Relaxed surfaces of NbCuGaAl (Pmmm)

Miller indices refer to the conventional cell with roughly a = 3.9 Å, b = 3.9 Å, c = 3.8 Å. A slab's termination, or an adsorbate's site, needn't be the most stable one. Unless it was free, the lattice is the bulk crystal's, which may come from another functional.

A (111) slab (7 Al, 7 Cu, 7 Ga and 7 Nb atoms), relaxed in r2SCAN:
28
Lattice="5.4388 0 0 2.6221 4.8117 0 0 0 28.236" pbc="T T F"
Ga 5.394 1.581 7.187
Al 4.001 3.94 7.243
Cu 6.676 3.915 7.376
Nb 2.683 1.545 7.515
Cu 4.034 2.398 9.625
Al 6.701 2.401 9.608
Nb 2.612 4.794 9.64
Ga 5.327 4.788 9.618
Cu 1.396 0.865 11.884
Al 4.124 0.871 11.86
Ga 2.717 3.274 11.86
Nb 5.435 3.276 11.88
Nb 2.817 1.742 14.118
Ga 5.536 1.742 14.118
Al 4.128 4.148 14.118
Cu 6.847 4.148 14.118
Nb 0.198 0.207 16.356
Ga 2.916 0.21 16.376
Al 1.509 2.613 16.376
Cu 4.237 2.618 16.352
Cu 1.599 1.086 18.611
Al 4.371 1.083 18.628
Ga 2.929 3.508 18.618
Nb 5.644 3.501 18.596
Nb 2.95 1.939 20.721
Cu 7.018 4.38 20.86
Ga 5.678 1.903 21.049
Al 4.254 4.355 20.993

A (100) slab (4 Al, 4 Cu, 4 Ga and 4 Nb atoms), relaxed in r2SCAN with the first 8 atoms held:
16
Lattice="3.7764 0 0 0 3.914 0 0 0 28.6774" pbc="T T F"
Nb 0 0 11.361
Ga 1.888 1.957 11.361
Al 1.888 0 13.346
Cu 0 1.957 13.346
Nb 0 0 15.331
Ga 1.888 1.957 15.331
Al 1.888 0 17.317
Cu 0 1.957 17.317
Ga 1.888 1.957 7.264
Nb 0 0 7.483
Al 1.888 0 9.367
Cu 0 1.957 9.36
Nb 0 0 19.259
Ga 1.888 1.957 19.376
Cu 0 1.957 21.238
Al 1.888 0 21.322

A (010) slab (4 Al, 4 Cu, 4 Ga and 4 Nb atoms), relaxed in r2SCAN with the first 8 atoms held:
16
Lattice="3.7764 0 0 0 3.9707 0 0 0 28.4791" pbc="T T F"
Ga 1.888 0 11.304
Cu 0 1.985 11.304
Nb 0 0 13.261
Al 1.888 1.985 13.261
Ga 1.888 0 15.218
Cu 0 1.985 15.218
Nb 0 0 17.175
Al 1.888 1.985 17.175
Ga 1.888 0 7.393
Cu 0 1.985 7.469
Al 1.888 1.985 9.291
Nb 0 0 9.386
Ga 1.888 0 19.141
Cu 0 1.985 19.139
Nb 0 0 20.993
Al 1.888 1.985 21.207

A (101) slab (12 Al, 12 Cu, 12 Ga and 12 Nb atoms), relaxed in r2SCAN:
48
Lattice="5.4797 0 0 0 7.828 0 0 0 31.1985" pbc="T T F"
Ga 1.349 1.957 7.583
Cu 4.036 1.957 7.616
Al 2.745 3.971 8.579
Al 2.745 7.771 8.579
Nb 0.01 0.083 8.858
Nb 0.01 3.831 8.858
Cu 1.477 5.871 9.825
Ga 4.172 5.871 9.973
Cu 1.419 1.957 10.209
Ga 4.126 1.957 10.182
Al 0.121 3.948 11.515
Nb 2.86 3.95 11.475
Al 0.121 7.794 11.515
Nb 2.86 7.792 11.475
Ga 1.574 1.957 12.856
Cu 4.288 1.957 12.879
Ga 1.581 5.871 12.863
Cu 4.298 5.871 12.872
Al 3.012 0.006 14.223
Nb 0.274 3.917 14.235
Al 3.012 3.908 14.223
Nb 0.274 7.825 14.235
Cu 1.714 1.957 15.595
Ga 4.455 1.957 15.599
Cu 1.713 5.871 15.604
Ga 4.451 5.871 15.599
Nb 3.153 0.003 16.963
Al 0.415 3.92 16.975
Nb 3.153 3.911 16.963
Al 0.415 7.822 16.975
Ga 1.846 1.957 18.335
Cu 4.609 1.957 18.326
Ga 1.853 5.871 18.343
Cu 4.619 5.871 18.319
Nb 0.567 0.036 19.723
Al 3.306 0.034 19.684
Nb 0.567 3.878 19.723
Al 3.306 3.88 19.684
Cu 2.007 5.871 20.99
Ga 4.781 5.871 21.016
Ga 4.735 1.957 21.225
Cu 1.949 1.957 21.373
Nb 3.416 3.997 22.34
Nb 3.416 7.745 22.34
Al 0.682 0.057 22.619
Al 0.682 3.857 22.619
Ga 2.077 5.871 23.615
Cu 4.87 5.871 23.582
